Relaxed structures from a DFT study of Sc in place of Al paired with a vacancy of N at the 180° domain wall on (21-30) in wurtzite AlN

They can include metastable forms and reference structures, such as a clean host or a free molecule. Learned potentials proposed many of the starting structures, and made any amorphous part.

The defect with the wall at one place (Al107N107Sc, charge +1), relaxed in r2SCAN+rVV10:
215
Lattice="9.9454 0 0 0 8.2116 0 -0.0002 2.931 27.5021" pbc="T T T"
N 2.647 0.242 0.373
N 7.618 0.242 0.374
Al 4.56 0.252 0.377
Al 9.532 0.252 0.377
N 0.16 1.982 0.711
Al 2.074 1.972 0.713
N 5.132 1.983 0.712
Al 7.047 1.972 0.714
N 2.645 5.529 1.394
Al 4.565 5.53 1.399
N 7.617 5.529 1.396
Al 9.536 5.53 1.399
N 0.175 7.279 1.705
Al 2.061 7.273 1.695
N 5.148 7.279 1.706
Al 7.034 7.274 1.697
N 2.66 2.591 2.384
Al 4.55 2.589 2.377
N 7.633 2.592 2.386
Al 9.522 2.589 2.376
N 0.175 4.341 2.721
Al 2.066 4.347 2.712
N 5.148 4.341 2.724
Al 7.038 4.347 2.715
N 2.658 7.868 3.395
Al 4.554 7.87 3.395
N 7.63 7.868 3.397
Al 9.526 7.87 3.394
N 0.173 1.415 3.734
Al 2.07 1.413 3.73
N 5.146 1.415 3.737
Al 7.042 1.414 3.733
N 2.661 4.933 4.411
Al 4.557 4.932 4.41
N 7.632 4.932 4.417
Al 9.528 4.933 4.405
N 0.174 6.691 4.745
Al 2.072 6.692 4.738
N 5.147 6.691 4.749
Al 7.045 6.693 4.742
N 2.662 2.002 5.427
Al 4.559 2.001 5.42
N 7.634 2.002 5.431
Al 9.531 2.001 5.417
N 0.176 3.759 5.759
Al 2.073 3.76 5.752
N 5.149 3.759 5.769
Al 7.045 3.76 5.762
N 2.663 7.28 6.439
Al 4.56 7.279 6.433
N 7.635 7.28 6.444
Al 9.532 7.279 6.429
N 0.177 0.825 6.775
Al 2.074 0.825 6.766
N 5.15 0.826 6.782
Al 7.047 0.827 6.773
Al 9.531 4.349 7.436
N 2.667 4.348 7.452
Al 4.564 4.347 7.45
N 7.633 4.348 7.47
N 0.176 6.104 7.788
Al 2.073 6.105 7.776
N 5.149 6.107 7.798
Al 7.044 6.109 7.786
N 2.661 1.412 8.471
Al 4.559 1.413 8.46
N 7.641 1.412 8.477
Al 9.538 1.412 8.453
N 0.175 3.177 8.789
Al 2.073 3.172 8.781
N 5.157 3.167 8.818
Al 7.049 3.164 8.806
N 2.667 6.692 9.481
Al 4.558 6.693 9.48
N 7.638 6.7 9.495
Al 9.529 6.685 9.47
N 0.177 8.432 9.812
Al 2.07 8.441 9.808
N 5.16 8.45 9.824
Al 7.045 8.458 9.821
N 2.692 3.769 10.483
Al 4.574 3.779 10.487
N 7.635 3.754 10.535
Al 9.528 3.769 10.466
N 0.16 5.511 10.817
Al 2.082 5.51 10.794
N 5.138 5.517 10.82
Al 7.056 5.513 10.805
N 2.683 9.04 11.482
Al 4.595 9.045 11.488
N 7.607 9.076 11.519
Al 9.531 9.057 11.46
N 0.231 2.553 11.72
Al 2.115 2.551 11.75
N 5.152 2.601 11.889
Al 7.048 2.6 11.896
N 2.162 6.125 12.582
Al 5.235 6.117 12.592
N 7.143 6.101 12.598
Al 0.251 6.17 12.573
Al 2.752 7.85 12.927
N 4.666 7.849 12.938
Al 7.717 7.846 12.937
N 9.629 7.89 12.931
Al 4.554 3.149 13.547
Sc 0.229 3.177 13.637
N 2.465 3.152 13.557
Al 2.738 5.019 13.942
N 4.633 4.956 13.933
Al 7.734 4.953 13.934
N 9.598 5.083 13.965
Al 0.253 8.398 14.642
N 2.146 8.424 14.616
Al 5.238 8.439 14.614
N 7.123 8.454 14.608
Al 2.734 1.929 15.027
N 4.633 1.97 14.972
Al 7.727 1.972 14.988
N 9.592 1.893 15.084
N 2.145 5.51 15.64
Al 5.23 5.505 15.639
N 7.121 5.499 15.621
Al 0.251 5.541 15.685
Al 2.75 7.266 15.996
N 4.645 7.268 15.969
Al 7.713 7.271 15.986
N 9.603 7.271 16.012
N 7.118 2.585 16.641
Al 0.248 2.562 16.729
N 2.142 2.576 16.665
Al 5.227 2.584 16.658
Al 2.74 4.338 17.005
N 4.634 4.338 16.982
Al 7.713 4.34 16.999
N 9.61 4.332 16.995
Al 0.252 7.864 17.702
N 2.153 7.861 17.67
Al 5.225 7.858 17.676
N 7.122 7.858 17.663
Al 2.745 9.614 18.035
N 4.64 9.62 18.002
Al 7.71 9.614 18.024
N 9.603 9.612 18.054
Al 0.254 4.927 18.706
N 2.151 4.926 18.683
Al 5.226 4.927 18.691
N 7.124 4.926 18.677
Al 2.742 6.685 19.037
N 4.638 6.685 19.019
Al 7.713 6.685 19.034
N 9.61 6.682 19.032
Al 0.255 10.206 19.739
N 2.153 10.207 19.708
Al 5.226 10.207 19.711
N 7.121 10.207 19.699
N 4.638 3.755 20.034
Al 7.713 3.754 20.047
N 9.61 3.754 20.044
Al 2.743 3.755 20.05
Al 0.255 7.273 20.733
N 2.153 7.274 20.717
Al 5.228 7.274 20.723
N 7.125 7.274 20.713
Al 2.744 9.032 21.069
N 4.64 9.032 21.053
Al 7.713 9.033 21.065
N 9.61 9.029 21.069
Al 0.256 4.343 21.744
N 2.154 4.343 21.731
Al 5.229 4.342 21.737
N 7.126 4.342 21.728
Al 2.744 6.101 22.078
N 4.641 6.1 22.067
Al 7.716 6.101 22.076
N 9.612 6.099 22.073
N 7.127 9.622 22.748
Al 0.257 9.62 22.765
N 2.156 9.621 22.751
Al 5.229 9.621 22.755
Al 2.747 3.17 23.088
N 4.642 3.169 23.081
Al 7.718 3.169 23.087
N 9.615 3.169 23.086
Al 0.26 6.688 23.769
N 2.157 6.687 23.762
Al 5.233 6.688 23.765
N 7.13 6.686 23.761
Al 2.749 8.443 24.104
N 4.645 8.445 24.101
Al 7.721 8.443 24.102
N 9.617 8.444 24.106
Al 0.264 3.755 24.785
N 2.155 3.76 24.774
Al 5.237 3.755 24.782
N 7.127 3.76 24.773
Al 2.753 5.512 25.121
N 4.642 5.51 25.112
Al 7.725 5.513 25.121
N 9.615 5.51 25.114
Al 0.269 9.04 25.804
N 2.155 9.035 25.792
Al 5.242 9.04 25.801
N 7.127 9.035 25.791
Al 2.739 10.783 26.098
N 4.658 10.785 26.102
Al 7.711 10.783 26.098
N 9.63 10.784 26.103
Al 0.256 6.13 26.785
N 2.17 6.119 26.786
Al 5.229 6.13 26.784
N 7.143 6.119 26.786
Al 2.743 7.849 27.12
Al 7.715 7.849 27.121
N 4.657 7.859 27.124
N 9.628 7.859 27.125

The defect with the wall at one place (Al107N107Sc, charge +1), relaxed in r2SCAN+rVV10:
215
Lattice="9.9454 0 0 0 8.2116 0 -0.0002 2.931 27.5021" pbc="T T T"
N 2.646 0.243 0.373
N 7.618 0.243 0.373
Al 4.56 0.253 0.377
Al 9.532 0.253 0.377
N 0.159 1.983 0.712
Al 2.074 1.972 0.713
N 5.132 1.983 0.712
Al 7.046 1.972 0.714
N 2.645 5.53 1.394
Al 4.564 5.531 1.399
N 7.616 5.53 1.395
Al 9.536 5.531 1.398
N 0.175 7.279 1.706
Al 2.061 7.274 1.695
N 5.147 7.279 1.706
Al 7.033 7.274 1.697
N 2.659 2.593 2.384
Al 4.549 2.59 2.377
N 7.632 2.593 2.386
Al 9.522 2.59 2.376
N 0.174 4.343 2.72
Al 2.065 4.348 2.711
N 5.147 4.343 2.724
Al 7.037 4.348 2.714
N 2.657 7.87 3.395
Al 4.553 7.871 3.395
N 7.629 7.87 3.397
Al 9.525 7.871 3.394
N 0.171 1.416 3.734
Al 2.068 1.414 3.73
N 5.144 1.416 3.737
Al 7.041 1.415 3.733
N 2.66 4.935 4.41
Al 4.555 4.934 4.409
N 7.631 4.934 4.416
Al 9.527 4.935 4.404
N 0.172 6.693 4.746
Al 2.071 6.694 4.738
N 5.145 6.693 4.749
Al 7.043 6.695 4.742
N 2.66 2.003 5.427
Al 4.557 2.002 5.42
N 7.632 2.004 5.431
Al 9.53 2.002 5.417
N 0.174 3.761 5.756
Al 2.071 3.762 5.75
N 5.148 3.76 5.767
Al 7.043 3.762 5.759
N 2.661 7.282 6.44
Al 4.558 7.282 6.432
N 7.633 7.283 6.444
Al 9.53 7.282 6.429
N 0.175 0.828 6.776
Al 2.071 0.828 6.767
N 5.147 0.829 6.783
Al 7.045 0.829 6.773
Al 4.561 4.349 7.446
N 2.666 4.35 7.449
Al 9.528 4.351 7.432
N 7.632 4.35 7.466
N 0.174 6.104 7.788
Al 2.072 6.106 7.778
N 5.148 6.108 7.795
Al 7.043 6.111 7.787
N 2.659 1.417 8.474
Al 4.558 1.416 8.463
N 7.638 1.417 8.479
Al 9.536 1.415 8.457
N 0.173 3.183 8.785
Al 2.071 3.18 8.78
N 5.155 3.173 8.814
Al 7.048 3.171 8.804
N 2.66 6.69 9.482
Al 4.556 6.698 9.471
N 7.631 6.697 9.495
Al 9.528 6.687 9.465
N 0.17 8.437 9.813
Al 2.067 8.441 9.802
N 5.152 8.457 9.828
Al 7.045 8.46 9.817
N 2.688 3.777 10.479
Al 4.573 3.776 10.482
N 7.63 3.761 10.529
Al 9.528 3.768 10.462
N 0.171 5.519 10.846
Al 2.065 5.523 10.83
N 5.146 5.524 10.838
Al 7.032 5.524 10.833
N 2.687 9.024 11.507
Al 4.569 9.025 11.513
Al 9.521 9.038 11.488
N 7.628 9.065 11.542
N 0.226 2.549 11.71
Al 2.116 2.556 11.741
N 5.145 2.592 11.877
Al 7.045 2.605 11.882
N 2.639 6.136 12.51
Al 4.565 6.143 12.5
N 7.598 6.118 12.513
Al 9.516 6.176 12.496
Al 2.066 7.868 12.843
N 0.151 7.898 12.856
N 5.132 7.867 12.861
Al 7.04 7.858 12.852
Al 4.576 3.146 13.544
N 2.461 3.148 13.553
Sc 0.238 3.174 13.629
N 4.663 4.937 13.944
Al 7.709 4.913 13.951
Al 2.726 4.994 13.97
N 9.62 5.059 13.986
N 2.158 8.425 14.644
Al 5.223 8.443 14.648
N 7.138 8.456 14.634
Al 0.24 8.4 14.674
Al 2.739 1.924 15.023
N 4.632 1.971 14.972
Al 7.733 1.961 14.994
N 9.591 1.896 15.084
N 2.146 5.511 15.649
Al 5.238 5.501 15.632
N 7.123 5.5 15.623
Al 0.255 5.535 15.687
Al 2.753 7.266 15.995
N 4.643 7.259 15.971
Al 7.718 7.268 15.981
N 9.602 7.262 16.018
N 7.12 2.586 16.642
Al 0.252 2.564 16.729
N 2.146 2.577 16.663
Al 5.23 2.586 16.66
Al 2.745 4.335 17.011
N 4.638 4.338 16.983
Al 7.717 4.339 17.002
N 9.613 4.33 17.001
Al 0.256 7.861 17.707
N 2.156 7.857 17.674
Al 5.23 7.854 17.679
N 7.125 7.854 17.663
Al 2.747 9.612 18.034
N 4.643 9.618 18
Al 7.712 9.611 18.024
N 9.606 9.609 18.053
Al 0.256 4.925 18.709
N 2.154 4.925 18.686
Al 5.228 4.926 18.691
N 7.126 4.925 18.679
Al 2.744 6.684 19.039
N 4.64 6.684 19.021
Al 7.715 6.684 19.035
N 9.612 6.68 19.035
Al 0.257 10.204 19.739
N 2.155 10.206 19.708
Al 5.228 10.205 19.71
N 7.123 10.205 19.699
N 4.641 3.753 20.034
Al 7.715 3.752 20.048
N 9.612 3.752 20.047
Al 2.745 3.753 20.052
Al 0.257 7.272 20.735
N 2.155 7.273 20.719
Al 5.23 7.272 20.724
N 7.127 7.273 20.714
Al 2.746 9.03 21.07
N 4.642 9.031 21.053
Al 7.715 9.031 21.065
N 9.612 9.028 21.07
Al 0.258 4.341 21.746
N 2.155 4.342 21.732
Al 5.231 4.34 21.737
N 7.128 4.341 21.729
Al 2.746 6.099 22.079
N 4.642 6.099 22.067
Al 7.717 6.099 22.077
N 9.614 6.098 22.075
N 7.128 9.621 22.748
Al 0.258 9.619 22.765
N 2.157 9.621 22.752
Al 5.231 9.62 22.756
Al 2.748 3.168 23.089
N 4.643 3.168 23.082
Al 7.72 3.168 23.087
N 9.616 3.168 23.087
Al 0.261 6.687 23.77
N 2.158 6.686 23.763
Al 5.234 6.687 23.765
N 7.13 6.686 23.761
Al 2.75 8.443 24.104
N 4.646 8.444 24.101
Al 7.722 8.443 24.103
N 9.617 8.443 24.107
Al 0.265 3.755 24.786
N 2.155 3.76 24.775
Al 5.237 3.754 24.783
N 7.128 3.76 24.773
Al 2.753 5.512 25.122
N 4.643 5.51 25.112
Al 7.726 5.512 25.121
N 9.615 5.509 25.115
Al 0.269 9.04 25.804
N 2.155 9.035 25.792
Al 5.242 9.04 25.801
N 7.127 9.035 25.791
Al 2.739 10.783 26.098
N 4.658 10.784 26.102
Al 7.711 10.783 26.098
N 9.631 10.784 26.104
Al 0.256 6.13 26.785
N 2.17 6.119 26.786
Al 5.229 6.13 26.784
N 7.143 6.119 26.786
Al 2.743 7.849 27.12
Al 7.715 7.85 27.121
N 4.657 7.86 27.124
N 9.628 7.859 27.125

The defect with the wall at one place (Al107N107Sc, charge +1), relaxed in r2SCAN+rVV10:
215
Lattice="9.9454 0 0 0 8.2116 0 -0.0002 2.931 27.5021" pbc="T T T"
N 2.647 0.243 0.375
N 7.619 0.243 0.375
Al 4.561 0.253 0.379
Al 9.533 0.253 0.379
N 0.16 1.983 0.712
Al 2.075 1.972 0.714
N 5.133 1.983 0.713
Al 7.047 1.972 0.715
N 2.646 5.53 1.395
Al 4.565 5.531 1.4
N 7.617 5.53 1.396
Al 9.537 5.531 1.399
N 0.176 7.279 1.707
Al 2.061 7.274 1.697
N 5.148 7.279 1.709
Al 7.034 7.274 1.698
N 2.66 2.592 2.385
Al 4.55 2.59 2.378
N 7.633 2.592 2.387
Al 9.522 2.59 2.375
N 0.175 4.342 2.72
Al 2.066 4.348 2.712
N 5.148 4.342 2.725
Al 7.038 4.348 2.714
N 2.657 7.869 3.397
Al 4.553 7.87 3.397
N 7.63 7.869 3.398
Al 9.526 7.87 3.394
N 0.172 1.415 3.733
Al 2.069 1.414 3.73
N 5.145 1.416 3.738
Al 7.041 1.414 3.733
N 2.66 4.934 4.411
Al 4.555 4.934 4.41
N 7.631 4.934 4.415
Al 9.527 4.934 4.402
N 0.173 6.692 4.746
Al 2.071 6.693 4.74
Al 7.044 6.694 4.743
N 5.146 6.693 4.752
N 2.661 2.002 5.428
Al 4.557 2.002 5.421
N 7.632 2.003 5.431
Al 9.53 2.001 5.414
N 0.174 3.759 5.752
Al 2.072 3.761 5.751
N 5.147 3.76 5.768
Al 7.042 3.761 5.757
N 2.661 7.281 6.442
Al 4.557 7.281 6.435
N 7.633 7.28 6.446
Al 9.531 7.28 6.429
N 0.175 0.826 6.772
Al 2.071 0.827 6.767
N 5.147 0.828 6.784
Al 7.044 0.827 6.772
Al 4.56 4.349 7.447
Al 9.528 4.35 7.425
N 2.665 4.35 7.45
N 7.631 4.349 7.463
N 0.175 6.101 7.787
Al 2.072 6.105 7.781
N 5.147 6.108 7.8
Al 7.043 6.108 7.787
N 2.659 1.417 8.474
Al 4.556 1.414 8.464
N 7.636 1.415 8.478
Al 9.535 1.413 8.451
N 0.173 3.181 8.774
Al 2.07 3.179 8.783
N 5.152 3.172 8.815
Al 7.043 3.17 8.796
N 2.662 6.69 9.488
Al 4.558 6.694 9.48
N 7.633 6.692 9.498
Al 9.532 6.682 9.466
N 0.172 8.43 9.8
Al 2.068 8.444 9.803
N 5.15 8.456 9.83
Al 7.04 8.452 9.81
Al 9.529 3.771 10.444
N 2.681 3.774 10.485
Al 4.568 3.773 10.485
N 7.627 3.757 10.521
Al 2.071 5.524 10.832
N 5.15 5.523 10.848
Al 7.039 5.521 10.834
N 0.171 5.519 10.851
N 2.68 9.029 11.511
Al 4.562 9.02 11.519
N 7.626 9.047 11.537
Al 9.523 9.021 11.47
N 0.216 2.536 11.68
Al 2.096 2.565 11.765
Al 7.022 2.58 11.844
N 5.131 2.589 11.885
N 2.677 6.123 12.533
Al 4.561 6.112 12.535
N 7.628 6.088 12.549
Al 9.517 6.153 12.53
N 0.148 7.9 12.846
Al 2.073 7.871 12.844
Al 7.045 7.849 12.857
N 5.135 7.854 12.86
N 2.477 3.182 13.548
Al 4.494 3.193 13.537
Sc 9.922 3.162 13.57
N 5.119 4.902 13.875
Al 7.053 4.893 13.877
Al 2.107 5.015 13.903
N 0.187 5.108 13.922
N 2.156 8.434 14.642
N 7.13 8.45 14.636
Al 5.211 8.461 14.637
Al 0.243 8.399 14.667
Al 2.715 1.949 15.011
Al 7.719 1.933 15.04
N 4.618 1.99 14.961
N 9.579 1.89 15.093
N 7.14 5.506 15.645
N 2.2 5.529 15.691
Al 5.217 5.519 15.673
Al 0.276 5.551 15.726
Al 2.764 7.278 15.996
N 4.648 7.277 15.969
Al 7.721 7.26 15.982
N 9.602 7.267 16.017
Al 0.258 2.568 16.729
N 2.146 2.582 16.667
Al 5.219 2.585 16.657
N 7.11 2.587 16.657
Al 2.755 4.338 17.017
N 4.643 4.336 16.994
Al 7.721 4.343 17
N 9.615 4.331 17.003
Al 0.259 7.868 17.709
N 2.157 7.865 17.677
Al 5.235 7.862 17.683
N 7.129 7.857 17.666
Al 2.747 9.617 18.036
N 4.642 9.621 18.004
Al 7.713 9.612 18.035
N 9.607 9.616 18.055
Al 0.261 4.926 18.715
N 2.156 4.925 18.694
Al 5.236 4.927 18.7
N 7.132 4.926 18.683
Al 2.745 6.686 19.039
N 4.644 6.686 19.02
Al 7.718 6.685 19.036
N 9.616 6.683 19.035
Al 0.26 10.207 19.742
N 2.158 10.209 19.712
Al 5.229 10.207 19.714
N 7.124 10.207 19.706
N 4.643 3.755 20.039
Al 2.747 3.756 20.057
Al 7.717 3.754 20.052
N 9.614 3.754 20.05
Al 0.26 7.274 20.737
N 2.157 7.275 20.72
Al 5.232 7.274 20.726
N 7.129 7.274 20.716
Al 2.748 9.032 21.072
N 4.644 9.032 21.056
Al 7.717 9.032 21.07
N 9.614 9.029 21.072
Al 0.26 4.343 21.749
N 2.157 4.343 21.737
Al 5.233 4.341 21.742
N 7.13 4.343 21.733
Al 2.748 6.101 22.081
N 4.644 6.1 22.069
Al 7.719 6.101 22.079
N 9.616 6.099 22.076
Al 0.26 9.62 22.767
N 2.159 9.622 22.754
Al 5.233 9.621 22.758
N 7.13 9.622 22.752
Al 2.75 3.169 23.092
N 4.645 3.169 23.085
Al 7.722 3.169 23.09
N 9.617 3.168 23.09
Al 0.263 6.689 23.771
N 2.16 6.687 23.765
Al 5.235 6.688 23.767
N 7.132 6.687 23.764
Al 2.752 8.443 24.106
N 4.647 8.445 24.103
Al 7.723 8.444 24.105
N 9.619 8.444 24.109
Al 0.266 3.755 24.788
N 2.157 3.76 24.778
Al 5.239 3.755 24.785
N 7.129 3.76 24.776
Al 2.755 5.513 25.123
N 4.644 5.51 25.114
Al 7.727 5.513 25.123
N 9.617 5.51 25.116
Al 0.271 9.04 25.805
N 2.156 9.035 25.794
Al 5.243 9.04 25.803
N 7.128 9.035 25.793
Al 2.74 10.783 26.101
N 4.66 10.785 26.105
Al 7.712 10.784 26.1
N 9.632 10.784 26.106
Al 0.257 6.131 26.786
N 2.172 6.12 26.788
Al 5.23 6.13 26.785
N 7.144 6.119 26.788
Al 2.745 7.85 27.122
Al 7.716 7.85 27.122
N 4.658 7.86 27.126
N 9.629 7.859 27.126

The defect with the wall at one place (Al107N107Sc, charge +1), relaxed in r2SCAN+rVV10:
215
Lattice="9.9454 0 0 0 8.2116 0 -0.0002 2.931 27.5021" pbc="T T T"
N 2.648 0.242 0.375
N 7.62 0.242 0.375
Al 4.562 0.253 0.379
Al 9.534 0.253 0.378
N 0.161 1.983 0.713
Al 2.076 1.971 0.715
N 5.134 1.984 0.714
Al 7.048 1.971 0.715
N 2.645 5.528 1.397
Al 4.564 5.53 1.402
N 7.617 5.528 1.397
Al 9.537 5.53 1.4
N 0.175 7.279 1.708
Al 2.061 7.273 1.697
N 5.148 7.279 1.71
Al 7.033 7.273 1.698
N 2.659 2.591 2.388
Al 4.548 2.589 2.379
N 7.631 2.591 2.388
Al 9.521 2.589 2.377
N 0.173 4.341 2.723
Al 2.064 4.346 2.715
N 5.145 4.341 2.727
Al 7.036 4.346 2.715
N 2.654 7.867 3.399
Al 4.55 7.869 3.398
N 7.627 7.867 3.4
Al 9.523 7.869 3.395
N 0.168 1.414 3.736
Al 2.065 1.412 3.733
N 5.141 1.415 3.74
Al 7.038 1.412 3.734
N 2.655 4.931 4.416
Al 4.55 4.931 4.412
N 7.627 4.931 4.417
Al 9.523 4.932 4.406
N 0.168 6.69 4.749
Al 2.066 6.691 4.742
Al 7.039 6.691 4.743
N 5.141 6.691 4.753
N 2.654 1.999 5.432
Al 4.551 1.999 5.424
N 7.627 2 5.433
Al 9.524 1.999 5.418
N 0.168 3.757 5.759
Al 2.065 3.758 5.757
N 5.141 3.757 5.772
Al 7.036 3.758 5.758
N 2.653 7.278 6.445
Al 4.55 7.278 6.436
N 7.626 7.278 6.447
Al 9.524 7.277 6.431
N 0.167 0.823 6.778
Al 2.064 0.824 6.772
N 5.139 0.825 6.788
Al 7.036 0.824 6.772
Al 9.522 4.346 7.434
N 2.654 4.344 7.46
Al 4.549 4.345 7.451
N 7.624 4.346 7.464
N 0.166 6.099 7.79
Al 2.064 6.102 7.785
N 5.138 6.104 7.801
Al 7.033 6.104 7.786
N 2.65 1.412 8.478
Al 4.546 1.411 8.467
N 7.624 1.412 8.481
Al 9.524 1.409 8.456
N 0.162 3.174 8.788
Al 2.06 3.171 8.797
N 5.139 3.171 8.821
Al 7.032 3.168 8.793
N 2.65 6.688 9.491
Al 4.545 6.69 9.48
N 7.623 6.687 9.495
Al 9.522 6.681 9.468
N 0.161 8.433 9.81
Al 2.06 8.445 9.816
N 5.139 8.45 9.835
Al 7.031 8.443 9.81
N 2.65 3.763 10.503
Al 4.535 3.769 10.492
N 7.622 3.756 10.523
Al 9.531 3.763 10.461
N 0.159 5.519 10.846
Al 2.059 5.521 10.836
N 5.136 5.519 10.849
Al 7.026 5.521 10.832
N 2.651 9.025 11.522
Al 4.535 9.018 11.516
N 7.621 9.038 11.535
Al 9.529 9.021 11.482
N 0.188 2.551 11.751
Al 2.071 2.573 11.831
Al 6.966 2.555 11.78
N 5.107 2.583 11.874
N 2.655 6.112 12.537
Al 4.538 6.104 12.533
N 7.625 6.092 12.541
Al 9.525 6.136 12.528
N 0.162 7.886 12.872
Al 2.057 7.866 12.883
N 5.144 7.855 12.882
Al 7.026 7.858 12.885
N 2.602 3.168 13.565
Al 4.504 3.173 13.571
Sc 9.515 3.171 13.577
N 5.107 4.913 13.876
Al 7 4.944 13.871
N 0.171 5.046 13.905
Al 2.087 4.952 13.883
N 7.623 8.469 14.549
Al 9.549 8.435 14.578
N 2.649 8.454 14.558
Al 4.553 8.464 14.553
Al 6.998 1.948 14.937
Al 2.087 1.966 14.933
N 5.115 2.001 14.895
N 0.182 1.913 15.005
N 7.138 5.508 15.643
Al 0.287 5.549 15.702
N 2.198 5.52 15.667
Al 5.216 5.529 15.675
Al 7.717 7.243 16.012
Al 2.757 7.254 16.013
N 4.674 7.268 15.992
N 9.621 7.255 16.019
Al 0.289 2.586 16.745
N 2.206 2.596 16.693
Al 5.212 2.601 16.705
N 7.142 2.591 16.672
Al 2.77 4.344 17.009
N 4.653 4.349 16.998
Al 7.739 4.337 16.992
N 9.627 4.338 16.992
Al 0.275 7.871 17.688
N 2.166 7.871 17.672
Al 5.249 7.865 17.679
N 7.138 7.867 17.667
Al 2.767 9.621 18.029
N 4.656 9.617 18.014
Al 7.735 9.62 18.021
N 9.622 9.618 18.038
Al 0.273 4.936 18.707
N 2.168 4.935 18.688
Al 5.25 4.937 18.703
N 7.146 4.932 18.676
Al 2.757 6.692 19.039
N 4.655 6.693 19.023
Al 7.733 6.69 19.036
N 9.628 6.692 19.028
Al 0.273 10.209 19.733
N 2.17 10.209 19.709
Al 5.246 10.21 19.719
N 7.141 10.21 19.7
N 4.656 3.758 20.036
Al 7.73 3.758 20.046
N 9.627 3.758 20.041
Al 2.757 3.759 20.05
Al 0.271 7.278 20.731
N 2.168 7.279 20.719
Al 5.243 7.278 20.727
N 7.14 7.278 20.715
Al 2.758 9.037 21.07
N 4.654 9.036 21.058
Al 7.729 9.036 21.066
N 9.625 9.034 21.066
Al 0.27 4.345 21.743
N 2.167 4.345 21.732
Al 5.242 4.344 21.74
N 7.14 4.345 21.728
Al 2.756 6.103 22.079
N 4.654 6.103 22.069
Al 7.729 6.103 22.077
N 9.626 6.103 22.072
N 7.139 9.624 22.75
Al 0.269 9.623 22.764
N 2.167 9.624 22.753
Al 5.241 9.623 22.759
Al 2.757 3.172 23.09
N 4.653 3.172 23.084
Al 7.73 3.172 23.087
N 9.626 3.172 23.085
Al 0.27 6.69 23.768
N 2.167 6.688 23.763
Al 5.242 6.69 23.767
N 7.139 6.688 23.762
Al 2.758 8.445 24.105
N 4.654 8.447 24.103
Al 7.73 8.445 24.103
N 9.626 8.446 24.106
Al 0.271 3.757 24.786
N 2.162 3.762 24.776
Al 5.244 3.757 24.785
N 7.135 3.761 24.774
Al 2.76 5.514 25.122
N 4.649 5.512 25.114
Al 7.732 5.514 25.122
N 9.622 5.512 25.114
Al 0.275 9.041 25.804
N 2.16 9.036 25.794
Al 5.247 9.041 25.803
N 7.133 9.036 25.792
Al 2.744 10.784 26.099
N 4.664 10.786 26.105
Al 7.716 10.784 26.099
N 9.636 10.786 26.105
Al 0.26 6.131 26.785
N 2.175 6.119 26.788
Al 5.232 6.131 26.786
N 7.147 6.119 26.788
Al 2.747 7.85 27.122
Al 7.718 7.85 27.121
N 4.661 7.861 27.127
N 9.632 7.861 27.126
